Relaxed structures from a DFT study of the reaction SiHCl(g) → SiHCl* (addition to dangling bonds; the Si atom bridges the two sites) at the two atoms of one dimer (bare Si and bare Si) on otherwise Cl-covered Si(001)-2×1

They can include metastable forms, forms that only their symmetry keeps from distorting, and reference structures, such as a clean host or a free molecule. Many lattices were held, and may come from another functional. Learned potentials proposed many of the starting structures, and made any amorphous part.

A slab (15 Cl, 33 H and 113 Si atoms), relaxed in r2SCAN+rVV10 with the first 64 atoms held:
161
Lattice="15.3748 0 0 0 15.3748 0 0 0 27.5" pbc="T T F"
H 1.922 0.789 6
H 5.766 0.789 6
H 9.609 0.789 6
H 13.453 0.789 6
H 1.922 3.055 6
H 5.766 3.055 6
H 9.609 3.055 6
H 13.453 3.055 6
H 1.922 4.633 6
H 5.766 4.633 6
H 9.609 4.633 6
H 13.453 4.633 6
H 1.922 6.899 6
H 5.766 6.899 6
H 9.609 6.899 6
H 13.453 6.899 6
H 1.922 8.476 6
H 5.766 8.476 6
H 9.609 8.476 6
H 13.453 8.476 6
H 1.922 10.742 6
H 5.766 10.742 6
H 9.609 10.742 6
H 13.453 10.742 6
H 1.922 12.32 6
H 5.766 12.32 6
H 9.609 12.32 6
H 13.453 12.32 6
H 1.922 14.586 6
H 5.766 14.586 6
H 9.609 14.586 6
H 13.453 14.586 6
Si 1.922 1.922 6.968
Si 5.766 1.922 6.968
Si 9.609 1.922 6.968
Si 13.453 1.922 6.968
Si 1.922 5.766 6.968
Si 5.766 5.766 6.968
Si 9.609 5.766 6.968
Si 13.453 5.766 6.968
Si 1.922 9.609 6.968
Si 5.766 9.609 6.968
Si 9.609 9.609 6.968
Si 13.453 9.609 6.968
Si 1.922 13.453 6.968
Si 5.766 13.453 6.968
Si 9.609 13.453 6.968
Si 13.453 13.453 6.968
Si 0 1.922 8.327
Si 3.844 1.922 8.327
Si 7.687 1.922 8.327
Si 11.531 1.922 8.327
Si 0 5.766 8.327
Si 3.844 5.766 8.327
Si 7.687 5.766 8.327
Si 11.531 5.766 8.327
Si 0 9.609 8.327
Si 3.844 9.609 8.327
Si 7.687 9.609 8.327
Si 11.531 9.609 8.327
Si 0 13.453 8.327
Si 3.844 13.453 8.327
Si 7.687 13.453 8.327
Si 11.531 13.453 8.327
Si 3.874 0 9.683
Si 7.657 0 9.681
Si 11.562 0 9.681
Si 15.345 0 9.683
Si 3.873 3.843 9.682
Si 7.655 3.842 9.678
Si 11.563 3.842 9.678
Si 15.345 3.843 9.682
Si 3.877 7.688 9.686
Si 7.664 7.688 9.69
Si 11.554 7.687 9.69
Si 15.341 7.688 9.686
Si 3.874 11.53 9.684
Si 7.653 11.533 9.678
Si 11.563 11.533 9.678
Si 15.343 11.53 9.684
Si 9.609 3.842 10.949
Si 9.608 11.536 10.945
Si 1.922 -0.001 10.962
Si 9.609 0.002 10.958
Si 1.922 3.843 10.961
Si 1.922 7.688 10.961
Si 9.609 7.688 10.986
Si 1.921 11.531 10.962
Si 5.766 -0.001 11.115
Si 13.453 -0.001 11.115
Si 5.766 3.843 11.112
Si 13.453 3.842 11.112
Si 5.77 7.687 11.123
Si 13.448 7.687 11.122
Si 5.766 11.529 11.117
Si 13.45 11.529 11.117
Si 1.922 1.922 12.283
Si 9.61 1.925 12.273
Si 9.609 5.747 12.287
Si 1.922 5.765 12.281
Si 1.922 9.609 12.284
Si 9.608 9.632 12.284
Si 1.921 13.452 12.284
Si 9.608 13.452 12.27
Si 5.767 1.922 12.509
Si 13.454 1.922 12.511
Si 5.768 5.76 12.514
Si 13.452 5.759 12.514
Si 5.772 9.611 12.523
Si 13.444 9.61 12.522
Si 5.764 13.452 12.511
Si 13.452 13.453 12.512
Si 0.093 1.921 13.764
Si 3.753 1.921 13.76
Si 7.784 1.921 13.755
Si 11.436 1.92 13.755
Si 7.783 5.745 13.766
Si 11.436 5.747 13.764
Si 0.094 5.763 13.762
Si 3.751 5.765 13.761
Si 0.091 9.609 13.763
Si 3.75 9.61 13.766
Si 7.793 9.633 13.774
Si 11.423 9.634 13.774
Si 0.091 13.453 13.764
Si 3.751 13.452 13.763
Si 7.782 13.456 13.752
Si 11.433 13.457 13.754
Si 8.376 7.685 14.933
Si 10.842 7.686 14.933
Si 0.713 0 14.976
Si 3.132 0 14.973
Si 8.399 0.001 14.964
Si 10.815 0.001 14.966
Si 0.716 3.843 14.975
Si 3.133 3.842 14.971
Si 8.401 3.83 14.983
Si 10.822 3.832 14.98
Si 0.709 7.686 14.974
Si 3.132 7.686 14.974
Si 0.71 11.531 14.975
Si 3.127 11.532 14.977
Si 8.397 11.552 14.988
Si 10.818 11.552 14.988
Cl 0.011 -0.001 16.91
Cl 3.843 0.003 16.904
Cl 7.694 0.002 16.898
Cl 11.513 0.003 16.902
Cl 0.026 3.841 16.914
Cl 3.838 3.841 16.905
Cl 7.671 3.818 16.911
Cl 11.568 3.823 16.903
Si 9.611 7.485 16.888
Cl 3.864 7.685 16.901
Cl 15.355 7.685 16.902
Cl 0.015 11.528 16.912
Cl 3.817 11.534 16.916
Cl 7.651 11.562 16.906
Cl 11.563 11.566 16.906
H 9.611 6.104 17.418
Cl 9.617 8.84 18.405
